Relaxed structures: InAl4Sb5

Biaxial strain was applied to InAl4Sb5 in the (001) plane. Positive strain is tensile. The atoms and the rest of the lattice relaxed, so that the only stress is the imposed one.

InAl4Sb5 (Imm2), -1.5% biaxial strain in the (001) plane, relaxed in r2SCAN:
{"group": "Imm2", "cell": {"a": 4.354, "b": 21.765, "c": 6.335}, "sites": [["Al", "4d", 0, 0.2022, 0.0004], ["Al", "4d", 0, 0.3974, 0.9991], ["In", "2a", 0, 0, 0.0003], ["Sb", "2b", 0, 0.5, 0.2249], ["Sb", "4d", 0, 0.1054, 0.2565], ["Sb", "4d", 0, 0.3001, 0.255]]}

InAl4Sb5 (Imm2), -1.5% biaxial strain in the (001) plane, relaxed in PBEsol:
{"group": "Imm2", "cell": {"a": 4.34, "b": 21.679, "c": 6.313}, "sites": [["Al", "4d", 0, 0.2023, 0.0002], ["Al", "4d", 0, 0.3975, 0.999], ["In", "2a", 0, 0, 0.0005], ["Sb", "2b", 0, 0.5, 0.2258], ["Sb", "4d", 0, 0.1054, 0.2563], ["Sb", "4d", 0, 0.3001, 0.2551]]}

InAl4Sb5 (Imm2), +1.5% biaxial strain in the (001) plane, relaxed in r2SCAN:
{"group": "Imm2", "cell": {"a": 4.486, "b": 22.428, "c": 6.154}, "sites": [["Al", "4d", 0, 0.2021, 0.0007], ["Al", "4d", 0, 0.3975, 0.9991], ["In", "2a", 0, 0, 0.9997], ["Sb", "2b", 0, 0.5, 0.2242], ["Sb", "4d", 0, 0.1052, 0.2568], ["Sb", "4d", 0, 0.3, 0.255]]}

InAl4Sb5 (Imm2), +1.5% biaxial strain in the (001) plane, relaxed in PBEsol:
{"group": "Imm2", "cell": {"a": 4.472, "b": 22.339, "c": 6.122}, "sites": [["Al", "4d", 0, 0.2022, 0.0004], ["Al", "4d", 0, 0.3976, 0.9991], ["In", "2a", 0, 0, 0.9998], ["Sb", "2b", 0, 0.5, 0.2249], ["Sb", "4d", 0, 0.1051, 0.2567], ["Sb", "4d", 0, 0.3, 0.2551]]}

InAl4Sb5 (Imm2), +3% biaxial strain in the (001) plane, relaxed in r2SCAN:
{"group": "Imm2", "cell": {"a": 4.553, "b": 22.759, "c": 6.06}, "sites": [["Al", "4d", 0, 0.2021, 0.9991], ["Al", "4d", 0, 0.3975, 0.0009], ["In", "2a", 0, 0, 0.0007], ["Sb", "2b", 0, 0.5, 0.7763], ["Sb", "4d", 0, 0.1051, 0.743], ["Sb", "4d", 0, 0.3, 0.7449]]}

InAl4Sb5 (Imm2), +3% biaxial strain in the (001) plane, relaxed in PBEsol:
{"group": "Imm2", "cell": {"a": 4.538, "b": 22.67, "c": 6.022}, "sites": [["Al", "4d", 0, 0.2021, 0.0007], ["Al", "4d", 0, 0.3976, 0.999], ["In", "2a", 0, 0, 0.9994], ["Sb", "2b", 0, 0.5, 0.2242], ["Sb", "4d", 0, 0.105, 0.2569], ["Sb", "4d", 0, 0.3, 0.2553]]}

InAl4Sb5 (Imm2), +3% biaxial strain in the (001) plane, other dimensions held, relaxed in r2SCAN:
{"group": "Imm2", "cell": {"a": 4.553, "b": 22.759, "c": 6.246}, "sites": [["Al", "4d", 0, 0.202, 0.0011], ["Al", "4d", 0, 0.3975, 0.9992], ["In", "2a", 0, 0, 0.9988], ["Sb", "2b", 0, 0.5, 0.2246], ["Sb", "4d", 0, 0.1051, 0.2568], ["Sb", "4d", 0, 0.2999, 0.2549]]}

InAl4Sb5 (Imm2), +3% biaxial strain in the (001) plane, other dimensions held, relaxed in PBEsol:
{"group": "Imm2", "cell": {"a": 4.538, "b": 22.67, "c": 6.219}, "sites": [["Al", "4d", 0, 0.202, 0.9991], ["Al", "4d", 0, 0.3976, 0.0009], ["In", "2a", 0, 0, 0.0011], ["Sb", "2b", 0, 0.5, 0.7747], ["Sb", "4d", 0, 0.1049, 0.7434], ["Sb", "4d", 0, 0.2999, 0.745]]}
